Relaxed structures from a DFT study of CHC adsorbed on Ru(0001) precovered with 5.9 N per nm²

They can include metastable forms and reference structures, such as a clean host or a free molecule. Learned potentials proposed many of the starting structures, and made any amorphous part.

A slab (C2HN6Ru64), relaxed in rev-vdW-DF2 with the first 32 atoms held:
73
Lattice="10.8425 0 0 -5.4212 9.3898 0 0 0 22.5" pbc="T T F"
Ru 0 1.565 6
Ru 2.711 1.565 6
Ru 5.421 1.565 6
Ru 8.132 1.565 6
Ru -1.355 3.912 6
Ru 1.355 3.912 6
Ru 4.066 3.912 6
Ru 6.777 3.912 6
Ru -2.711 6.26 6
Ru 0 6.26 6
Ru 2.711 6.26 6
Ru 5.421 6.26 6
Ru -4.066 8.607 6
Ru -1.355 8.607 6
Ru 1.355 8.607 6
Ru 4.066 8.607 6
Ru 1.355 0.783 8.138
Ru 4.066 0.783 8.138
Ru 6.777 0.783 8.138
Ru 9.487 0.783 8.138
Ru 0 3.13 8.138
Ru 2.711 3.13 8.138
Ru 5.421 3.13 8.138
Ru 8.132 3.13 8.138
Ru -1.355 5.477 8.138
Ru 1.355 5.477 8.138
Ru 4.066 5.477 8.138
Ru 6.777 5.477 8.138
Ru -2.711 7.825 8.138
Ru 0 7.825 8.138
Ru 2.711 7.825 8.138
Ru 5.421 7.825 8.138
Ru 0.002 1.569 10.249
Ru 4.071 3.932 10.248
Ru 5.41 6.258 10.243
Ru -1.341 8.604 10.243
Ru 2.702 1.564 10.277
Ru 5.423 1.56 10.281
Ru 8.139 1.576 10.285
Ru -1.355 3.911 10.258
Ru 1.325 3.921 10.284
Ru 6.771 3.928 10.271
Ru -2.692 6.265 10.299
Ru 0.001 6.284 10.285
Ru 2.729 6.252 10.309
Ru -4.067 8.605 10.286
Ru 1.346 8.605 10.264
Ru 4.068 8.595 10.27
Ru 2.672 3.119 12.343
Ru 1.372 0.746 12.382
Ru 9.473 0.727 12.38
Ru 6.839 0.846 12.396
Ru 5.47 3.051 12.375
Ru 8.041 3.134 12.395
Ru 1.385 5.456 12.398
Ru 6.827 5.49 12.385
Ru -2.724 7.848 12.394
Ru 2.768 7.827 12.392
Ru 5.417 7.837 12.382
Ru 4.027 0.89 12.452
Ru 0.007 3.114 12.462
Ru -1.365 5.469 12.452
Ru 4.051 5.46 12.52
Ru 0.005 7.87 12.505
N 0.014 1.435 13.485
N -1.479 3.86 13.524
N 0.099 6.184 13.54
N 5.532 6.328 13.504
N -1.498 8.685 13.535
N 1.545 8.717 13.52
C 4.016 3.854 13.679
C 4.042 2.519 14.02
H 4.028 2.071 15.017

A slab (C2HN6Ru64), relaxed in rev-vdW-DF2 with the first 32 atoms held:
73
Lattice="10.8425 0 0 -5.4212 9.3898 0 0 0 22.5" pbc="T T F"
Ru 0 1.565 6
Ru 2.711 1.565 6
Ru 5.421 1.565 6
Ru 8.132 1.565 6
Ru -1.355 3.912 6
Ru 1.355 3.912 6
Ru 4.066 3.912 6
Ru 6.777 3.912 6
Ru -2.711 6.26 6
Ru 0 6.26 6
Ru 2.711 6.26 6
Ru 5.421 6.26 6
Ru -4.066 8.607 6
Ru -1.355 8.607 6
Ru 1.355 8.607 6
Ru 4.066 8.607 6
Ru 1.355 0.783 8.138
Ru 4.066 0.783 8.138
Ru 6.777 0.783 8.138
Ru 9.487 0.783 8.138
Ru 0 3.13 8.138
Ru 2.711 3.13 8.138
Ru 5.421 3.13 8.138
Ru 8.132 3.13 8.138
Ru -1.355 5.477 8.138
Ru 1.355 5.477 8.138
Ru 4.066 5.477 8.138
Ru 6.777 5.477 8.138
Ru -2.711 7.825 8.138
Ru 0 7.825 8.138
Ru 2.711 7.825 8.138
Ru 5.421 7.825 8.138
Ru 0.008 1.57 10.247
Ru 2.702 1.572 10.248
Ru 1.357 3.903 10.249
Ru 1.354 8.611 10.225
Ru 5.425 1.545 10.28
Ru 8.13 1.543 10.278
Ru -1.342 3.929 10.295
Ru 4.05 3.926 10.294
Ru 6.777 3.943 10.255
Ru -2.731 6.255 10.264
Ru 0.004 6.266 10.285
Ru 2.709 6.271 10.283
Ru 5.445 6.254 10.264
Ru -4.065 8.61 10.303
Ru -1.349 8.607 10.276
Ru 4.058 8.609 10.274
Ru 5.398 3.084 12.334
Ru 8.155 3.08 12.337
Ru 4.072 0.758 12.381
Ru 9.488 0.761 12.379
Ru -1.305 5.496 12.391
Ru 1.357 5.503 12.384
Ru 4.018 5.498 12.389
Ru -0.016 7.831 12.387
Ru 2.729 7.831 12.389
Ru -2.678 7.857 12.389
Ru 5.386 7.855 12.388
Ru 1.355 0.734 12.48
Ru 6.775 0.875 12.464
Ru -0.042 3.162 12.47
Ru 2.751 3.161 12.473
Ru 6.776 5.447 12.593
N -0.11 1.501 13.541
N 2.828 1.499 13.537
N 1.356 4.038 13.538
N -2.541 6.364 13.533
N 5.255 6.365 13.536
N 1.359 8.594 13.461
C 6.778 3.777 13.68
C 6.773 2.449 14.031
H 6.768 2.012 15.035

A slab (C2HN6Ru64), relaxed in rev-vdW-DF2 with the first 32 atoms held:
73
Lattice="10.8425 0 0 -5.4212 9.3898 0 0 0 22.5" pbc="T T F"
Ru 0 1.565 6
Ru 2.711 1.565 6
Ru 5.421 1.565 6
Ru 8.132 1.565 6
Ru -1.355 3.912 6
Ru 1.355 3.912 6
Ru 4.066 3.912 6
Ru 6.777 3.912 6
Ru -2.711 6.26 6
Ru 0 6.26 6
Ru 2.711 6.26 6
Ru 5.421 6.26 6
Ru -4.066 8.607 6
Ru -1.355 8.607 6
Ru 1.355 8.607 6
Ru 4.066 8.607 6
Ru 1.355 0.783 8.138
Ru 4.066 0.783 8.138
Ru 6.777 0.783 8.138
Ru 9.487 0.783 8.138
Ru 0 3.13 8.138
Ru 2.711 3.13 8.138
Ru 5.421 3.13 8.138
Ru 8.132 3.13 8.138
Ru -1.355 5.477 8.138
Ru 1.355 5.477 8.138
Ru 4.066 5.477 8.138
Ru 6.777 5.477 8.138
Ru -2.711 7.825 8.138
Ru 0 7.825 8.138
Ru 2.711 7.825 8.138
Ru 5.421 7.825 8.138
Ru 8.129 1.564 10.25
Ru 1.362 3.911 10.231
Ru 0.007 1.57 10.269
Ru 2.71 1.586 10.304
Ru 5.434 1.556 10.279
Ru -1.348 3.908 10.287
Ru 4.059 3.909 10.258
Ru 6.778 3.906 10.266
Ru 2.71 6.25 10.273
Ru -2.72 6.271 10.261
Ru -0.006 6.272 10.306
Ru 5.433 6.27 10.265
Ru -4.061 8.596 10.26
Ru -1.369 8.591 10.292
Ru 1.356 8.607 10.262
Ru 4.054 8.61 10.285
Ru 1.316 0.802 12.387
Ru 4.08 0.817 12.401
Ru 9.546 0.795 12.383
Ru -0.009 3.113 12.38
Ru 5.403 3.108 12.373
Ru 8.137 3.162 12.376
Ru -1.343 5.446 12.389
Ru 6.747 5.417 12.382
Ru 1.341 5.497 12.389
Ru 4.114 5.536 12.39
Ru 2.766 7.745 12.398
Ru 5.333 7.824 12.395
Ru 6.794 0.797 12.46
Ru 2.745 3.087 12.492
Ru -2.74 7.813 12.503
Ru 0.013 7.813 12.454
N 8.24 1.633 13.481
N 1.263 3.944 13.488
N -2.721 6.07 13.515
N 1.47 8.527 13.515
N -4.245 8.697 13.525
N -1.328 8.712 13.551
C 4.218 4.173 13.772
C 4.156 2.883 14.15
H 4.179 2.317 15.079

A slab (C2HN6Ru64), relaxed in rev-vdW-DF2 with the first 32 atoms held:
73
Lattice="10.8425 0 0 -5.4212 9.3898 0 0 0 22.5" pbc="T T F"
Ru 0 1.565 6
Ru 2.711 1.565 6
Ru 5.421 1.565 6
Ru 8.132 1.565 6
Ru -1.355 3.912 6
Ru 1.355 3.912 6
Ru 4.066 3.912 6
Ru 6.777 3.912 6
Ru -2.711 6.26 6
Ru 0 6.26 6
Ru 2.711 6.26 6
Ru 5.421 6.26 6
Ru -4.066 8.607 6
Ru -1.355 8.607 6
Ru 1.355 8.607 6
Ru 4.066 8.607 6
Ru 1.355 0.783 8.138
Ru 4.066 0.783 8.138
Ru 6.777 0.783 8.138
Ru 9.487 0.783 8.138
Ru 0 3.13 8.138
Ru 2.711 3.13 8.138
Ru 5.421 3.13 8.138
Ru 8.132 3.13 8.138
Ru -1.355 5.477 8.138
Ru 1.355 5.477 8.138
Ru 4.066 5.477 8.138
Ru 6.777 5.477 8.138
Ru -2.711 7.825 8.138
Ru 0 7.825 8.138
Ru 2.711 7.825 8.138
Ru 5.421 7.825 8.138
Ru -1.344 3.901 10.23
Ru 4.055 3.91 10.238
Ru 0.016 1.556 10.285
Ru 2.695 1.572 10.261
Ru 5.421 1.589 10.3
Ru 8.119 1.584 10.307
Ru 1.356 3.89 10.297
Ru 6.792 3.904 10.287
Ru -2.692 6.253 10.271
Ru -0.005 6.262 10.287
Ru 2.71 6.275 10.287
Ru 5.403 6.282 10.286
Ru -4.075 8.596 10.261
Ru -1.352 8.595 10.289
Ru 1.354 8.609 10.263
Ru 4.065 8.577 10.268
Ru 1.371 5.475 12.315
Ru 4.094 0.764 12.384
Ru 6.737 0.822 12.41
Ru 9.51 0.8 12.389
Ru 0.035 3.098 12.393
Ru 2.683 3.151 12.438
Ru -1.332 5.531 12.385
Ru 4.054 5.516 12.377
Ru 6.783 5.503 12.362
Ru -2.642 7.748 12.393
Ru -0.067 7.797 12.397
Ru 1.352 0.788 12.47
Ru 5.471 3.121 12.482
Ru 8.129 3.084 12.488
Ru 2.683 7.787 12.463
Ru 5.431 7.781 12.462
N 2.804 1.522 13.515
N -1.211 3.953 13.487
N 4.013 4.046 13.521
N -3.969 8.49 13.516
N 1.227 8.635 13.502
N 4.061 8.691 13.507
C 6.809 4.211 13.804
C 6.791 2.922 14.19
H 6.774 2.351 15.116
